Relaxed point defects in La4HfIr3O14 (R-3m)

Each is one defect in a periodic cell, named by the atoms that it adds and removes. Nearby atoms may have rearranged, and its site needn't be the most stable one. Unless it was free, the lattice is the bulk crystal's, which may come from another functional.

One O vacancy (Hf6Ir18La24O83, net moment 0.3 μB), relaxed in r2SCAN:
131
Lattice="0 12.8822 0.0007 11.1638 -15.0295 -6.1642 -11.1638 -15.0295 -6.1642" pbc="T T T"
La 0.005 -23.626 -12.323
O 0.01 -25.778 -11.535
O 0.009 -18.991 -11.275
O -1.522 -16.28 -11.251
O 1.653 -16.329 -11.263
O -0.007 -23.234 -9.691
O -1.506 -20.603 -9.696
O 1.497 -20.624 -9.703
O -3.701 -16.772 -9.679
O -2.223 -14.161 -9.725
O 2.215 -14.176 -9.651
La -3.711 -19.356 -9.252
Ir 0.026 -19.325 -9.253
La 3.721 -19.436 -9.241
Ir -1.848 -16.114 -9.248
Ir 1.965 -16.121 -9.248
Ir 5.477 -16.121 -9.248
Ir -3.731 -12.879 -9.245
La -0.03 -12.912 -9.248
Ir 3.721 -12.876 -9.243
Ir -5.582 -9.671 -9.244
Ir -1.861 -9.669 -9.245
Ir 1.852 -9.684 -9.247
O 1.624 -18.058 -8.864
O 5.818 -18.058 -8.864
O -5.927 -18.054 -8.833
O -1.481 -18.058 -8.807
O -0.043 -15.447 -8.791
O -5.235 -11.611 -8.811
O -2.217 -11.61 -8.816
O 2.205 -11.616 -8.83
O 5.237 -11.616 -8.83
O -3.721 -8.988 -8.799
O 3.721 -9.003 -8.797
O -5.273 -15.949 -7.25
O -2.183 -15.93 -7.227
O 2.162 -15.926 -7.236
O 5.28 -15.926 -7.236
O -3.74 -13.242 -7.221
O 3.721 -13.225 -7.23
O -9.001 -9.501 -7.226
O -5.884 -9.501 -7.226
O -1.56 -9.487 -7.231
O 1.557 -9.494 -7.232
O 5.885 -9.494 -7.232
O 9.003 -9.487 -7.231
O -7.443 -6.798 -7.234
O 0.029 -6.786 -7.232
O 7.414 -6.786 -7.232
O -7.443 -12.882 -6.978
O -0.009 -12.889 -6.962
O 7.452 -12.889 -6.962
O 3.721 -6.453 -6.956
O -3.723 -6.449 -6.963
La -7.443 -15.074 -6.304
La -0.017 -15.037 -6.17
Hf 3.721 -15.025 -6.168
La 7.46 -15.037 -6.17
La -1.863 -11.808 -6.165
La 1.853 -11.814 -6.167
La 5.589 -11.814 -6.167
La 9.305 -11.808 -6.165
Hf -7.443 -8.599 -6.17
La -3.726 -8.597 -6.159
Hf 0.005 -8.587 -6.167
Hf 7.438 -8.587 -6.167
La -9.305 -5.381 -6.165
La -5.58 -5.381 -6.165
La -1.862 -5.378 -6.166
La 1.867 -5.363 -6.176
La 5.575 -5.363 -6.176
La 9.304 -5.378 -6.166
Hf -11.141 -2.16 -6.157
Hf -3.744 -2.16 -6.157
La -9.293 -11.833 -6.143
La -5.592 -11.833 -6.143
La 3.721 -8.59 -6.138
O -3.731 -10.748 -5.371
O 3.721 -10.748 -5.383
O -7.443 -4.285 -5.365
O 0 -4.298 -5.376
O 7.443 -4.298 -5.376
O -7.443 -10.404 -5.099
O 0.003 -10.383 -5.1
O 7.439 -10.383 -5.1
O -8.999 -7.697 -5.102
O -5.886 -7.697 -5.102
O -1.555 -7.689 -5.101
O 1.558 -7.688 -5.098
O 5.885 -7.688 -5.098
O 8.998 -7.689 -5.101
O -3.73 -3.962 -5.111
O 3.721 -3.943 -5.107
O -5.374 -1.299 -5.099
O -2.199 -1.251 -5.087
O 2.152 -1.252 -5.117
O 5.291 -1.252 -5.117
O -1.498 0.869 -3.561
O -3.714 -8.204 -3.526
O 3.721 -8.193 -3.528
O -5.219 -5.595 -3.539
O -2.215 -5.574 -3.532
O 2.21 -5.576 -3.535
O 5.232 -5.576 -3.535
O -0.02 -1.742 -3.515
O -5.936 0.854 -3.487
O 1.511 0.862 -3.538
O 5.932 0.862 -3.538
Ir -3.747 -4.295 -3.089
La -0.011 -4.327 -3.088
Ir 3.721 -4.291 -3.088
Ir -1.873 -1.085 -3.084
Ir 1.847 -1.09 -3.101
Ir 5.596 -1.09 -3.101
La -3.692 2.117 -3.084
La 3.721 2.146 -3.098
Ir 0.01 2.151 -3.081
Ir -5.573 5.346 -3.082
Ir -1.86 5.36 -3.08
Ir 1.861 5.358 -3.079
O 2.206 -3.025 -2.669
O 3.721 -0.403 -2.656
O -1.504 3.419 -2.651
O -2.24 -3.028 -2.643
O -3.679 -0.418 -2.627
O 1.514 3.418 -2.647
O 0 6.041 -2.635
O -1.538 -0.9 -1.063
O 1.552 -0.92 -1.086
O 0.018 1.788 -1.057
O 0.002 8.58 -0.799
